Relaxed structures: Cu6Sn5 with Au on 3 of 12 Cu sites

The cell and atoms relaxed within their starting symmetry. The learned potential PET-MAD chose the sites of any additives.

The crystal (Au3Cu9Sn10), relaxed in r2SCAN:
{"group": "P-1", "cell": {"a": 6.72, "b": 6.745, "c": 10.061, "alpha": 82.55, "beta": 82.86, "gamma": 66.6}, "sites": [["Au", "1a", 0, 0, 0], ["Au", "2i", 0.1933, 0.2012, 0.6059], ["Cu", "1b", 0, 0, 0.5], ["Cu", "2i", 0.1606, 0.8294, 0.7524], ["Cu", "2i", 0.2036, 0.1954, 0.109], ["Cu", "2i", 0.3773, 0.4271, 0.7084], ["Cu", "2i", 0.4248, 0.3767, 0.202], ["Sn", "2i", 0.0647, 0.3634, 0.3466], ["Sn", "2i", 0.2034, 0.8035, 0.2527], ["Sn", "2i", 0.2385, 0.5436, 0.9681], ["Sn", "2i", 0.378, 0.0525, 0.8573], ["Sn", "2i", 0.4377, 0.7543, 0.5328]]}
